Relaxed structures: P-4m2 AlInP2(100) [zincblende (110)] on Fm-3m Mg2Si(111)

4 cells of AlInP2(100) on 5 of Mg2Si(111), with [010] along [1-21]; the film is strained by −1.8% and −3.2% in the plane and +1.7% along its normal. The learned potential PET-MAD placed the film on the substrate, for up to three pairs of terminations. DFT then relaxed up to 6 Å on each side of the interface, with the rest of the substrate held and the rest of the film rigid, and the same atoms of each slab alone.

The interface (20 Al, 20 In, 70 Mg, 40 P and 35 Si atoms), relaxed in r2SCAN+rVV10:
185
Lattice="0 7.7426 0 -11.1754 -3.8713 0 0 0 57.6" pbc="T T F"
Mg -6.705 -1.288 6.652
Mg -8.94 2.584 6.652
Mg -4.47 2.584 6.652
Mg 0 2.583 6.652
Mg -2.235 6.455 6.652
Si -8.94 0.001 7.33
Si -4.47 0.001 7.33
Si 0 0.001 7.33
Si -6.705 3.872 7.33
Si -2.235 3.872 7.33
Mg -8.939 -2.58 8.321
Mg -11.174 1.291 8.321
Mg -6.704 1.291 8.321
Mg -2.234 1.291 8.321
Mg -4.469 5.163 8.321
Mg -8.939 0 10.101
Mg -4.469 0 10.101
Mg 0.001 0 10.101
Mg -6.704 3.872 10.101
Mg -2.234 3.872 10.101
Si -8.94 -2.58 11.034
Si -6.705 1.291 11.034
Si -2.235 1.291 11.034
Si -4.47 5.162 11.034
Si 0.001 5.162 11.034
Mg -6.705 -1.29 11.929
Mg -8.94 2.581 11.929
Mg -4.47 2.581 11.929
Mg 0 2.581 11.929
Mg -2.235 6.452 11.929
Mg -8.94 -2.581 13.754
Mg -6.705 1.29 13.754
Mg -2.235 1.29 13.754
Mg -4.47 5.162 13.754
Mg 0 5.162 13.754
Si -6.705 -1.29 14.667
Si -8.94 2.581 14.667
Si -4.47 2.581 14.667
Si 0 2.581 14.667
Si -2.235 6.452 14.667
Mg -8.94 0 15.579
Mg -4.47 0 15.579
Mg 0 0 15.579
Mg -6.705 3.871 15.579
Mg -2.235 3.871 15.579
Mg -6.705 -1.29 17.404
Mg -8.94 2.581 17.404
Mg -4.47 2.581 17.404
Mg 0 2.581 17.404
Mg -2.235 6.452 17.404
Si -8.94 0 18.317
Si -4.47 0 18.317
Si 0 0 18.317
Si -6.705 3.871 18.317
Si -2.235 3.871 18.317
Mg -8.94 -2.581 19.229
Mg -6.705 1.29 19.229
Mg -2.235 1.29 19.229
Mg -4.47 5.162 19.229
Mg 0 5.162 19.229
Mg -8.94 0 21.054
Mg -4.47 0 21.054
Mg 0 0 21.054
Mg -6.705 3.871 21.054
Mg -2.235 3.871 21.054
Si -8.94 -2.581 21.967
Si -6.705 1.29 21.967
Si -2.235 1.29 21.967
Si -4.47 5.162 21.967
Si 0 5.162 21.967
Mg -6.705 -1.29 22.879
Mg -8.94 2.581 22.879
Mg -4.47 2.581 22.879
Mg 0 2.581 22.879
Mg -2.235 6.452 22.879
Mg -8.94 -2.581 24.704
Mg -6.705 1.29 24.704
Mg -2.235 1.29 24.704
Mg -4.47 5.162 24.704
Mg 0 5.162 24.704
Si -11.157 -1.266 25.647
Si -6.714 -1.325 25.601
Si -8.94 2.577 25.641
Si -4.479 2.619 25.642
Si -2.23 6.419 25.573
Mg -4.462 -0.014 26.431
Mg -0.026 0.002 26.529
Mg -2.22 3.865 26.518
Mg -8.882 0.003 26.553
Mg -6.751 3.868 26.561
Mg -2.205 6.439 28.318
Mg -6.687 -1.213 28.356
Mg -8.909 2.575 28.425
Mg -4.494 2.593 28.365
Mg -0.032 2.631 28.401
Si -4.423 -0.017 29.016
Si -0.08 0.006 29.191
Si -8.794 0.056 29.349
Si -2.192 3.905 29.424
Si -6.771 3.855 29.542
Mg -9.147 -2.503 30.007
Mg -2.314 1.246 30.008
Mg -4.558 5.316 30.123
Mg -11.049 1.415 30.302
Mg -6.159 1.29 30.465
In -7.931 3.596 32.215
In -2.436 3.629 32.2
In -8.337 -0.219 32.257
P -4.135 1.714 32.301
P -9.659 -2.292 32.435
P -9.738 1.812 32.443
P -4.082 5.474 32.528
In -2.713 -0.271 32.756
P -6.608 -0.233 34.247
P -0.967 3.588 34.3
Al -5.218 1.665 34.421
P -6.576 3.571 34.356
Al -10.787 -2.2 34.456
P -0.968 -0.244 34.493
Al -10.836 1.675 34.472
Al -5.329 5.544 34.48
In -8.005 -0.256 36.37
In -8.056 3.59 36.409
In -2.436 3.608 36.375
P -9.598 -2.187 36.487
In -2.509 -0.263 36.486
P -9.624 1.65 36.488
P -4.048 1.689 36.469
P -4.057 5.527 36.472
Al -10.872 -2.202 38.483
P -6.597 -0.269 38.483
P -1.009 -0.269 38.483
Al -10.872 1.669 38.483
Al -5.284 1.669 38.483
P -6.597 3.603 38.483
P -1.009 3.603 38.483
Al -5.284 5.541 38.483
P -9.65 -2.192 40.517
In -8.074 -0.259 40.518
In -2.486 -0.259 40.518
P -9.65 1.679 40.517
P -4.063 1.679 40.517
In -8.074 3.612 40.518
In -2.486 3.612 40.518
P -4.063 5.551 40.517
Al -10.872 -2.202 42.552
P -6.597 -0.269 42.552
P -1.009 -0.269 42.552
Al -10.872 1.669 42.552
Al -5.284 1.669 42.552
P -6.597 3.603 42.552
P -1.009 3.603 42.552
Al -5.284 5.541 42.552
P -9.65 -2.192 44.587
In -8.074 -0.259 44.587
In -2.486 -0.259 44.587
P -9.65 1.679 44.587
P -4.063 1.679 44.587
In -8.074 3.612 44.587
In -2.486 3.612 44.587
P -4.063 5.551 44.587
Al -10.894 -2.19 46.587
Al -10.894 1.681 46.587
Al -5.307 1.681 46.587
Al -5.307 5.553 46.587
P -6.629 -0.255 46.654
P -1.041 -0.255 46.654
P -6.629 3.617 46.654
P -1.041 3.617 46.654
P -9.628 -2.193 48.591
P -9.628 1.679 48.591
P -4.041 1.679 48.591
P -4.041 5.55 48.591
In -8.052 -0.258 48.782
In -2.464 -0.258 48.782
In -8.052 3.614 48.782
In -2.464 3.614 48.782
Al -5.666 1.682 50.257
Al -0.079 1.682 50.257
Al -5.666 5.553 50.257
Al -0.079 5.553 50.257
P -6.717 -0.255 50.966
P -1.129 -0.255 50.966
P -6.717 3.616 50.966
P -1.129 3.616 50.966

The strained slab of P-4m2 AlInP2(100) [zincblende (110)] alone (20 Al, 20 In and 40 P atoms), relaxed in r2SCAN+rVV10:
80
Lattice="0 7.7426 0 -11.1754 -3.8713 0 0 0 32" pbc="T T F"
P -9.847 -2.209 6.613
P -9.847 1.662 6.613
P -4.259 1.662 6.613
P -4.26 5.533 6.613
In -8.458 -0.274 7.194
In -2.87 -0.274 7.194
In -8.458 3.598 7.194
In -2.87 3.598 7.194
Al -10.851 -2.21 8.756
P -6.591 -0.274 8.826
P -1.003 -0.274 8.827
Al -10.851 1.662 8.756
Al -5.263 1.662 8.756
P -6.591 3.597 8.826
P -1.004 3.597 8.827
Al -5.263 5.533 8.756
P -9.658 -2.209 10.842
P -9.658 1.662 10.842
P -4.07 1.662 10.842
P -4.07 5.533 10.842
In -8.072 -0.274 10.879
In -2.485 -0.274 10.88
In -8.072 3.598 10.879
In -2.485 3.598 10.88
Al -10.855 -2.21 12.893
P -6.58 -0.277 12.893
P -0.992 -0.277 12.893
Al -10.855 1.661 12.893
Al -5.267 1.661 12.893
P -6.58 3.594 12.893
P -0.992 3.595 12.893
Al -5.267 5.532 12.893
P -9.634 -2.2 14.927
In -8.057 -0.267 14.928
In -2.47 -0.267 14.928
P -9.634 1.671 14.927
P -4.046 1.671 14.927
In -8.057 3.604 14.928
In -2.47 3.604 14.928
P -4.046 5.542 14.927
Al -10.855 -2.21 16.962
P -6.58 -0.277 16.962
P -0.992 -0.277 16.962
Al -10.855 1.661 16.962
Al -5.267 1.661 16.962
P -6.58 3.594 16.962
P -0.992 3.595 16.962
Al -5.267 5.532 16.962
P -9.634 -2.2 18.997
In -8.057 -0.267 18.997
In -2.47 -0.267 18.997
P -9.634 1.671 18.997
P -4.046 1.671 18.997
In -8.057 3.604 18.997
In -2.47 3.604 18.997
P -4.046 5.542 18.997
Al -10.878 -2.198 20.998
Al -10.878 1.673 20.998
Al -5.29 1.673 20.998
Al -5.29 5.544 20.998
P -6.612 -0.263 21.065
P -1.024 -0.263 21.065
P -6.612 3.608 21.065
P -1.024 3.608 21.065
P -9.612 -2.201 23.001
P -9.612 1.67 23.001
P -4.024 1.67 23.001
P -4.024 5.542 23.001
In -8.035 -0.266 23.192
In -2.447 -0.266 23.192
In -8.035 3.605 23.192
In -2.447 3.605 23.192
Al -5.649 1.674 24.668
Al -0.062 1.674 24.668
Al -5.649 5.545 24.668
Al -0.062 5.545 24.668
P -6.7 -0.264 25.376
P -1.113 -0.264 25.376
P -6.7 3.608 25.376
P -1.113 3.608 25.376

The interface (20 Al, 20 In, 70 Mg, 40 P and 35 Si atoms), relaxed in r2SCAN+rVV10:
185
Lattice="0 7.7426 0 -11.1754 -3.8713 0 0 0 57.6" pbc="T T F"
Mg -6.705 -1.288 6.742
Mg -8.94 2.584 6.742
Mg -4.47 2.584 6.742
Mg 0 2.583 6.742
Mg -2.235 6.455 6.742
Si -8.94 0.001 7.421
Si -4.47 0.001 7.421
Si 0 0.001 7.421
Si -6.705 3.872 7.421
Si -2.235 3.872 7.421
Mg -8.939 -2.58 8.412
Mg -11.174 1.291 8.412
Mg -6.704 1.291 8.412
Mg -2.234 1.291 8.412
Mg -4.469 5.163 8.412
Mg -8.939 0 10.192
Mg -4.469 0 10.192
Mg 0.001 0 10.192
Mg -6.704 3.872 10.192
Mg -2.234 3.872 10.192
Si -8.94 -2.58 11.124
Si -6.705 1.291 11.124
Si -2.235 1.291 11.124
Si -4.47 5.162 11.124
Si 0.001 5.162 11.124
Mg -6.705 -1.29 12.02
Mg -8.94 2.581 12.02
Mg -4.47 2.581 12.02
Mg 0 2.581 12.02
Mg -2.235 6.452 12.02
Mg -8.94 -2.581 13.845
Mg -6.705 1.29 13.845
Mg -2.235 1.29 13.845
Mg -4.47 5.162 13.845
Mg 0 5.162 13.845
Si -6.705 -1.29 14.758
Si -8.94 2.581 14.758
Si -4.47 2.581 14.758
Si 0 2.581 14.758
Si -2.235 6.452 14.758
Mg -8.94 0 15.67
Mg -4.47 0 15.67
Mg 0 0 15.67
Mg -6.705 3.871 15.67
Mg -2.235 3.871 15.67
Mg -6.705 -1.29 17.495
Mg -8.94 2.581 17.495
Mg -4.47 2.581 17.495
Mg 0 2.581 17.495
Mg -2.235 6.452 17.495
Si -8.94 0 18.407
Si -4.47 0 18.407
Si 0 0 18.407
Si -6.705 3.871 18.407
Si -2.235 3.871 18.407
Mg -8.94 -2.581 19.32
Mg -6.705 1.29 19.32
Mg -2.235 1.29 19.32
Mg -4.47 5.162 19.32
Mg 0 5.162 19.32
Mg -8.94 0 21.145
Mg -4.47 0 21.145
Mg 0 0 21.145
Mg -6.705 3.871 21.145
Mg -2.235 3.871 21.145
Si -8.94 -2.581 22.057
Si -6.705 1.29 22.057
Si -2.235 1.29 22.057
Si -4.47 5.162 22.057
Si 0 5.162 22.057
Mg -6.705 -1.29 22.97
Mg -8.94 2.581 22.97
Mg -4.47 2.581 22.97
Mg 0 2.581 22.97
Mg -2.235 6.452 22.97
Mg -8.94 -2.581 24.795
Mg -6.705 1.29 24.795
Mg -2.235 1.29 24.795
Mg -4.47 5.162 24.795
Mg 0 5.162 24.795
Si -11.171 -1.327 25.66
Si -6.699 -1.296 25.73
Si -4.485 2.544 25.683
Si -8.929 2.613 25.746
Si -2.244 6.495 25.739
Mg -2.228 3.86 26.499
Mg -8.963 0.003 26.607
Mg -11.171 3.867 26.62
Mg -4.512 -0.005 26.663
Mg -6.655 3.871 26.651
Mg -11.149 -1.303 28.396
Mg -4.444 2.659 28.41
Mg -6.666 -1.313 28.508
Mg -9.002 2.628 28.501
Mg -2.255 6.46 28.476
Si -2.193 3.859 29.071
Si -9.014 0.006 29.244
Si -6.528 3.924 29.463
Si -11.139 -3.85 29.636
Si -4.553 -0.039 29.721
Mg -6.863 1.35 29.972
Mg -2.34 1.453 30.144
Mg -0.063 5.082 30.127
Mg -8.845 -2.452 30.328
Mg -4.028 5.119 30.468
P -1.804 5.59 32.233
P -7.375 -2.053 32.34
Al -5.874 -0.21 32.327
Al -6.228 3.674 32.294
Al -0.418 7.542 32.293
P -7.314 1.646 32.377
P -1.725 1.717 32.487
Al -0.683 3.684 32.931
P -10.3 3.646 34.343
P -4.775 3.696 34.313
In -8.711 -2.154 34.433
P -4.709 -0.27 34.407
In -8.695 1.738 34.446
In -3.245 1.732 34.477
In -3.107 5.567 34.451
P -10.267 -0.196 34.587
Al -5.908 3.665 36.433
Al -0.321 7.537 36.43
P -7.258 -2.165 36.482
Al -5.933 -0.236 36.461
P -7.224 1.723 36.479
P -1.69 1.708 36.467
Al -0.385 3.646 36.544
P -1.653 5.603 36.487
In -8.72 -2.155 38.513
P -10.297 -0.216 38.513
P -4.709 -0.216 38.513
In -8.72 1.717 38.513
In -3.133 1.717 38.513
P -10.297 3.655 38.513
P -4.709 3.655 38.513
In -3.133 5.588 38.513
P -7.243 -2.164 40.548
Al -5.93 -0.226 40.547
P -7.243 1.707 40.548
P -1.655 1.707 40.548
Al -5.93 3.645 40.547
Al -0.343 3.645 40.547
P -1.655 5.579 40.548
Al -0.343 7.516 40.547
In -8.72 -2.155 42.583
P -10.297 -0.216 42.582
P -4.709 -0.216 42.582
In -8.72 1.717 42.583
In -3.133 1.717 42.583
P -10.297 3.655 42.582
P -4.709 3.655 42.582
In -3.133 5.588 42.583
P -7.243 -2.164 44.617
Al -5.93 -0.226 44.617
P -7.243 1.707 44.617
P -1.655 1.707 44.617
Al -5.93 3.645 44.617
Al -0.343 3.645 44.617
P -1.655 5.579 44.617
Al -0.343 7.516 44.617
In -8.74 -2.161 46.615
In -8.74 1.71 46.615
In -3.152 1.71 46.615
In -3.152 5.582 46.615
P -10.325 -0.225 46.668
P -4.737 -0.225 46.668
P -10.325 3.646 46.668
P -4.737 3.646 46.668
P -7.266 -2.162 48.673
Al -5.949 -0.226 48.745
P -7.266 1.71 48.673
P -1.678 1.709 48.673
Al -5.949 3.645 48.745
Al -0.361 3.645 48.745
P -1.678 5.581 48.673
Al -0.361 7.517 48.745
In -9.146 -2.161 50.286
In -9.146 1.71 50.286
In -3.558 1.71 50.286
In -3.558 5.582 50.286
P -10.52 -0.226 50.885
P -4.932 -0.226 50.885
P -10.52 3.645 50.885
P -4.932 3.645 50.885

The strained slab of P-4m2 AlInP2(100) [zincblende (110)] alone (20 Al, 20 In and 40 P atoms), relaxed in r2SCAN+rVV10:
80
Lattice="0 7.7426 0 -11.1754 -3.8713 0 0 0 32" pbc="T T F"
P -7.382 -2.159 6.599
P -7.383 1.712 6.599
P -1.794 1.712 6.599
P -1.794 5.584 6.599
Al -6.328 -0.224 7.321
Al -0.74 -0.223 7.321
Al -6.328 3.648 7.321
Al -0.74 3.648 7.321
In -8.702 -2.16 8.791
In -8.702 1.712 8.791
In -3.115 1.712 8.79
In -3.114 5.583 8.791
P -10.286 -0.224 8.987
P -4.698 -0.224 8.987
P -10.286 3.647 8.987
P -4.698 3.648 8.986
P -7.291 -2.159 10.926
P -7.291 1.712 10.926
P -1.704 1.712 10.926
P -1.703 5.583 10.926
Al -5.96 -0.224 10.998
Al -5.96 3.647 10.998
Al -0.372 3.647 10.998
Al -0.372 7.519 10.998
In -8.732 -2.161 13.004
P -10.308 -0.223 13.003
P -4.72 -0.223 13.003
In -8.732 1.71 13.004
In -3.144 1.71 13.004
P -10.308 3.649 13.003
P -4.72 3.649 13.003
In -3.144 5.582 13.004
P -7.254 -2.17 15.038
Al -5.941 -0.232 15.037
P -7.254 1.701 15.038
P -1.667 1.701 15.038
Al -5.941 3.639 15.037
Al -0.354 3.639 15.037
P -1.667 5.572 15.038
Al -0.354 7.51 15.037
In -8.732 -2.161 17.073
P -10.308 -0.223 17.072
P -4.72 -0.223 17.072
In -8.732 1.71 17.073
In -3.144 1.71 17.073
P -10.308 3.649 17.072
P -4.72 3.649 17.072
In -3.144 5.582 17.073
P -7.254 -2.17 19.107
Al -5.941 -0.232 19.107
P -7.254 1.701 19.107
P -1.667 1.701 19.107
Al -5.941 3.639 19.107
Al -0.354 3.639 19.107
P -1.667 5.572 19.107
Al -0.354 7.51 19.107
In -8.752 -2.167 21.105
In -8.752 1.704 21.105
In -3.164 1.704 21.105
In -3.164 5.575 21.105
P -10.336 -0.232 21.158
P -4.748 -0.232 21.158
P -10.336 3.64 21.158
P -4.748 3.64 21.158
P -7.277 -2.168 23.163
Al -5.96 -0.232 23.235
P -7.277 1.703 23.163
P -1.689 1.703 23.163
Al -5.96 3.639 23.235
Al -0.372 3.639 23.235
P -1.689 5.575 23.163
Al -0.372 7.51 23.235
In -9.157 -2.167 24.777
In -9.157 1.704 24.777
In -3.569 1.704 24.777
In -3.569 5.575 24.777
P -10.531 -0.232 25.375
P -4.943 -0.232 25.375
P -10.531 3.639 25.375
P -4.943 3.639 25.375
